Relaxed structures from a DFT study of the etch step (*Si)2(*SiF)SiF + HF(g) → (*Si)(*SiF)SiF2 + *SiH (HF breaking the Si-Si back bond; biaxially strained by +2%) on Si(100)-(2×1), with one F on each dimer atom

They can include metastable forms, forms that only their symmetry keeps from distorting, and reference structures, such as a clean host or a free molecule. Many lattices were held, and may come from another functional. Learned potentials proposed many of the starting structures, and made any amorphous part.

A slab (9 F, 17 H and 56 Si atoms), relaxed in r2SCAN+rVV10 with the first 32 atoms held:
82
Lattice="11.089 0 0 0 11.089 0 0 0 25" pbc="T T F"
H 0.822 0.822 6.004
H 6.364 0.82 6
H 1.951 1.951 6.004
H 7.497 1.952 6
H 3.594 3.594 6.004
H 9.137 3.592 6
H 4.723 4.723 6.004
H 10.269 4.724 6
H 0.82 6.364 6
H 6.366 6.366 6.004
H 1.952 7.497 6
H 7.495 7.495 6.004
H 3.592 9.137 6
H 9.138 9.138 6.004
H 4.724 10.269 6
H 10.267 10.267 6.004
Si 0 0 6.927
Si 5.545 0 6.927
Si 2.772 2.772 6.927
Si 8.317 2.772 6.927
Si 0 5.545 6.927
Si 5.545 5.545 6.927
Si 2.772 8.317 6.927
Si 8.317 8.317 6.927
Si 4.158 1.386 8.286
Si 9.703 1.386 8.286
Si 1.386 4.158 8.286
Si 6.931 4.158 8.286
Si 4.158 6.931 8.286
Si 9.703 6.931 8.286
Si 1.386 9.703 8.286
Si 6.931 9.703 8.286
Si 8.295 0.025 9.618
Si 5.561 2.764 9.621
Si 11.073 2.787 9.61
Si 8.314 5.532 9.607
Si 2.756 5.567 9.62
Si 0.033 8.295 9.618
Si 5.522 8.333 9.627
Si 2.798 11.053 9.627
Si 1.394 1.379 10.872
Si 4.166 4.179 10.892
Si 6.916 6.925 10.897
Si 9.714 9.705 10.861
Si 6.922 1.394 11.026
Si 9.674 4.152 10.979
Si 1.397 6.926 11.039
Si 4.156 9.678 11.061
Si 2.773 2.784 12.163
Si 5.546 5.541 12.239
Si 8.324 8.328 12.155
Si 0.013 11.08 12.174
Si 11.029 5.545 12.331
Si 5.534 0.019 12.406
Si 8.328 2.774 12.388
Si 2.784 8.274 12.474
Si 1.31 4.035 13.518
Si 9.768 1.312 13.621
Si 4.078 1.481 13.644
Si 9.648 7.009 13.61
Si 7.039 9.689 13.6
Si 6.92 4.224 13.659
Si 1.333 9.77 13.654
Si 4.307 6.882 13.763
H 2.184 4.922 14.329
Si 2.236 0.543 14.819
Si 0.488 2.237 14.806
Si 7.835 6.104 14.824
Si 6.171 7.887 14.812
Si 10.569 8.844 14.8
Si 8.861 10.573 14.797
Si 5.182 3.175 14.891
Si 4.117 5.237 15.514
F 2.605 0.192 16.339
F 5.735 2.531 16.255
F 0.125 2.649 16.31
F 8.261 5.737 16.322
F 5.822 8.368 16.301
F 10.916 8.459 16.318
F 8.487 10.934 16.313
F 2.832 5.214 16.45
F 5.279 5.689 16.533

A slab (9 F, 17 H and 56 Si atoms), relaxed in r2SCAN+rVV10 with the first 32 atoms held:
82
Lattice="11.089 0 0 0 11.089 0 0 0 25" pbc="T T F"
H 0.822 0.822 6.004
H 6.364 0.82 6
H 1.951 1.951 6.004
H 7.497 1.952 6
H 3.594 3.594 6.004
H 9.137 3.592 6
H 4.723 4.723 6.004
H 10.269 4.724 6
H 0.82 6.364 6
H 6.366 6.366 6.004
H 1.952 7.497 6
H 7.495 7.495 6.004
H 3.592 9.137 6
H 9.138 9.138 6.004
H 4.724 10.269 6
H 10.267 10.267 6.004
Si 0 0 6.927
Si 5.545 0 6.927
Si 2.772 2.772 6.927
Si 8.317 2.772 6.927
Si 0 5.545 6.927
Si 5.545 5.545 6.927
Si 2.772 8.317 6.927
Si 8.317 8.317 6.927
Si 4.158 1.386 8.286
Si 9.703 1.386 8.286
Si 1.386 4.158 8.286
Si 6.931 4.158 8.286
Si 4.158 6.931 8.286
Si 9.703 6.931 8.286
Si 1.386 9.703 8.286
Si 6.931 9.703 8.286
Si 8.297 0.021 9.619
Si 5.566 2.75 9.616
Si 11.069 2.792 9.619
Si 8.34 5.523 9.616
Si 2.751 5.566 9.618
Si 0.02 8.297 9.618
Si 5.522 8.338 9.618
Si 2.792 11.069 9.619
Si 1.384 1.384 10.879
Si 4.159 4.157 10.87
Si 6.934 6.931 10.868
Si 9.705 9.706 10.877
Si 6.93 1.385 11.03
Si 9.703 4.158 11.03
Si 1.388 6.934 11.029
Si 4.154 9.703 11.03
Si 2.774 2.773 12.175
Si 5.548 5.544 12.164
Si 8.315 8.318 12.171
Si 0.005 11.084 12.186
Si 5.542 0.001 12.404
Si 8.316 2.771 12.404
Si -0.001 5.548 12.401
Si 2.768 8.32 12.407
Si 9.766 1.321 13.639
Si 4.088 1.45 13.642
Si 1.446 4.094 13.636
Si 6.863 4.224 13.634
Si 4.229 6.87 13.618
Si 9.636 6.998 13.633
Si 6.992 9.636 13.636
Si 1.321 9.761 13.658
Si 2.245 0.523 14.819
Si 0.526 2.244 14.807
Si 5.016 3.3 14.807
Si 3.305 5.026 14.776
Si 7.79 6.071 14.8
Si 6.068 7.786 14.803
Si 10.555 8.839 14.817
Si 8.839 10.561 14.806
F 2.68 8.122 15.942
F 2.612 0.192 16.343
F 0.165 2.626 16.324
F 5.374 2.949 16.331
F 2.939 5.466 16.303
F 8.16 5.704 16.319
F 5.705 8.131 16.327
F 10.868 8.456 16.343
F 8.465 10.93 16.322
H 2.706 7.343 16.455

A slab (9 F, 17 H and 56 Si atoms), relaxed in r2SCAN+rVV10 with the first 32 atoms held:
82
Lattice="11.089 0 0 0 11.089 0 0 0 25" pbc="T T F"
H 0.822 0.822 6.004
H 6.364 0.82 6
H 1.951 1.951 6.004
H 7.497 1.952 6
H 3.594 3.594 6.004
H 9.137 3.592 6
H 4.723 4.723 6.004
H 10.269 4.724 6
H 0.82 6.364 6
H 6.366 6.366 6.004
H 1.952 7.497 6
H 7.495 7.495 6.004
H 3.592 9.137 6
H 9.138 9.138 6.004
H 4.724 10.269 6
H 10.267 10.267 6.004
Si 0 0 6.927
Si 5.545 0 6.927
Si 2.772 2.772 6.927
Si 8.317 2.772 6.927
Si 0 5.545 6.927
Si 5.545 5.545 6.927
Si 2.772 8.317 6.927
Si 8.317 8.317 6.927
Si 4.158 1.386 8.286
Si 9.703 1.386 8.286
Si 1.386 4.158 8.286
Si 6.931 4.158 8.286
Si 4.158 6.931 8.286
Si 9.703 6.931 8.286
Si 1.386 9.703 8.286
Si 6.931 9.703 8.286
Si 8.295 0.024 9.618
Si 5.567 2.752 9.618
Si 11.065 2.793 9.618
Si 8.335 5.523 9.619
Si 2.755 5.565 9.618
Si 0.022 8.296 9.618
Si 5.523 8.336 9.619
Si 2.793 11.066 9.617
Si 1.384 1.384 10.87
Si 4.162 4.159 10.876
Si 6.926 6.927 10.879
Si 9.703 9.707 10.871
Si 6.931 1.389 11.032
Si 9.697 4.157 11.032
Si 1.39 6.93 11.028
Si 4.159 9.701 11.031
Si -0.001 0.001 12.177
Si 2.771 2.769 12.164
Si 5.547 5.537 12.19
Si 8.316 8.32 12.166
Si 5.542 0.004 12.402
Si 8.309 2.777 12.417
Si 0.002 5.543 12.394
Si 2.777 8.313 12.408
Si 9.768 1.323 13.641
Si 4.09 1.457 13.63
Si 1.453 4.09 13.622
Si 9.643 6.999 13.618
Si 7 9.646 13.632
Si 1.324 9.767 13.637
Si 6.858 4.221 13.672
Si 4.222 6.857 13.651
Si 2.249 0.528 14.8
Si 0.531 2.249 14.802
Si 5.001 3.29 14.837
Si 3.276 5.015 14.827
Si 7.816 6.074 14.811
Si 6.09 7.788 14.785
Si 10.565 8.838 14.8
Si 8.85 10.56 14.805
F 2.621 0.161 16.318
F 0.174 2.621 16.321
F 5.366 2.834 16.327
F 2.783 5.411 16.301
F 8.274 5.751 16.313
F 5.716 8.162 16.325
F 10.925 8.463 16.318
F 8.478 10.914 16.326
F 5.506 5.582 16.866
H 5.438 6.456 17.181

A slab (9 F, 17 H and 56 Si atoms), relaxed in r2SCAN+rVV10 with the first 32 atoms held:
82
Lattice="11.089 0 0 0 11.089 0 0 0 25" pbc="T T F"
H 0.822 0.822 6.004
H 6.364 0.82 6
H 1.951 1.951 6.004
H 7.497 1.952 6
H 3.594 3.594 6.004
H 9.137 3.592 6
H 4.723 4.723 6.004
H 10.269 4.724 6
H 0.82 6.364 6
H 6.366 6.366 6.004
H 1.952 7.497 6
H 7.495 7.495 6.004
H 3.592 9.137 6
H 9.138 9.138 6.004
H 4.724 10.269 6
H 10.267 10.267 6.004
Si 0 0 6.927
Si 5.545 0 6.927
Si 2.772 2.772 6.927
Si 8.317 2.772 6.927
Si 0 5.545 6.927
Si 5.545 5.545 6.927
Si 2.772 8.317 6.927
Si 8.317 8.317 6.927
Si 4.158 1.386 8.286
Si 9.703 1.386 8.286
Si 1.386 4.158 8.286
Si 6.931 4.158 8.286
Si 4.158 6.931 8.286
Si 9.703 6.931 8.286
Si 1.386 9.703 8.286
Si 6.931 9.703 8.286
Si 8.296 0.021 9.619
Si 5.567 2.752 9.616
Si 11.067 2.793 9.617
Si 8.336 5.524 9.618
Si 2.75 5.567 9.618
Si 0.021 8.298 9.619
Si 5.524 8.337 9.619
Si 2.793 11.066 9.617
Si 1.387 1.385 10.871
Si 4.161 4.16 10.87
Si 6.931 6.933 10.877
Si 9.702 9.703 10.878
Si 6.93 1.387 11.031
Si 9.704 4.162 11.029
Si 1.383 6.932 11.031
Si 4.158 9.702 11.031
Si 0.002 0.002 12.177
Si 2.775 2.772 12.165
Si 5.541 5.548 12.176
Si 8.321 8.313 12.181
Si 8.315 2.777 12.402
Si 11.085 5.549 12.407
Si 2.77 8.318 12.407
Si 5.543 11.088 12.405
Si 9.762 1.322 13.638
Si 4.09 1.452 13.633
Si 1.456 4.097 13.62
Si 6.864 4.226 13.635
Si 4.219 6.866 13.644
Si 6.995 9.637 13.637
Si 1.317 9.767 13.645
Si 9.636 6.99 13.654
Si 2.243 0.53 14.809
Si 0.529 2.255 14.78
Si 5.018 3.297 14.802
Si 3.295 5.011 14.806
Si 7.785 6.067 14.817
Si 6.069 7.791 14.809
Si 10.56 8.84 14.819
Si 8.841 10.561 14.808
F 11 5.358 15.927
F 2.604 0.182 16.334
F 0.161 2.692 16.307
F 5.386 2.925 16.319
F 2.933 5.35 16.332
F 8.108 5.685 16.341
F 5.702 8.164 16.326
F 10.923 8.505 16.343
F 8.475 10.941 16.324
H 11.005 4.596 16.465

A slab (9 F, 17 H and 56 Si atoms), relaxed in r2SCAN+rVV10 with the first 32 atoms held:
82
Lattice="11.089 0 0 0 11.089 0 0 0 25" pbc="T T F"
H 0.822 0.822 6.004
H 6.364 0.82 6
H 1.951 1.951 6.004
H 7.497 1.952 6
H 3.594 3.594 6.004
H 9.137 3.592 6
H 4.723 4.723 6.004
H 10.269 4.724 6
H 0.82 6.364 6
H 6.366 6.366 6.004
H 1.952 7.497 6
H 7.495 7.495 6.004
H 3.592 9.137 6
H 9.138 9.138 6.004
H 4.724 10.269 6
H 10.267 10.267 6.004
Si 0 0 6.927
Si 5.544 0 6.927
Si 2.772 2.772 6.927
Si 8.317 2.772 6.927
Si 0 5.544 6.927
Si 5.544 5.544 6.927
Si 2.772 8.317 6.927
Si 8.317 8.317 6.927
Si 4.158 1.386 8.286
Si 9.703 1.386 8.286
Si 1.386 4.158 8.286
Si 6.931 4.158 8.286
Si 4.158 6.931 8.286
Si 9.703 6.931 8.286
Si 1.386 9.703 8.286
Si 6.931 9.703 8.286
Si 2.784 0.002 9.607
Si 8.292 0.022 9.618
Si 5.553 2.756 9.622
Si 11.072 2.794 9.628
Si 8.353 5.518 9.627
Si 2.75 5.56 9.62
Si 0.022 8.283 9.618
Si 5.53 8.332 9.61
Si 1.391 1.4 10.897
Si 4.138 4.15 10.894
Si 6.935 6.921 10.872
Si 9.7 9.691 10.86
Si 6.922 1.395 11.027
Si 1.391 6.919 11.039
Si 4.165 9.731 10.979
Si 9.728 4.16 11.063
Si 2.775 2.77 12.239
Si 5.53 5.544 12.167
Si 8.324 8.303 12.173
Si 11.074 11.082 12.155
Si 2.771 8.376 12.332
Si 8.296 2.784 12.407
Si 5.542 11.076 12.387
Si 0.043 5.532 12.477
Si 4.28 7.009 13.525
Si 9.714 1.278 13.601
Si 6.836 4.241 13.646
Si 7.005 9.638 13.621
Si 1.304 9.757 13.61
Si 4.091 1.393 13.657
Si 9.633 6.984 13.655
Si 1.437 4.009 13.766
H 3.395 6.141 14.344
Si 2.211 0.479 14.823
Si 0.428 2.145 14.813
Si 7.773 6.081 14.825
Si 6.081 7.832 14.81
Si 10.559 8.837 14.803
Si 8.83 10.546 14.8
Si 5.146 3.128 14.888
Si 3.085 4.191 15.517
F 5.798 2.57 16.247
F 2.578 0.052 16.321
F 11.036 2.492 16.303
F 8.129 5.712 16.344
F 5.671 8.198 16.315
F 10.946 8.486 16.319
F 8.463 10.918 16.315
F 2.63 3.023 16.528
F 3.116 5.469 16.462
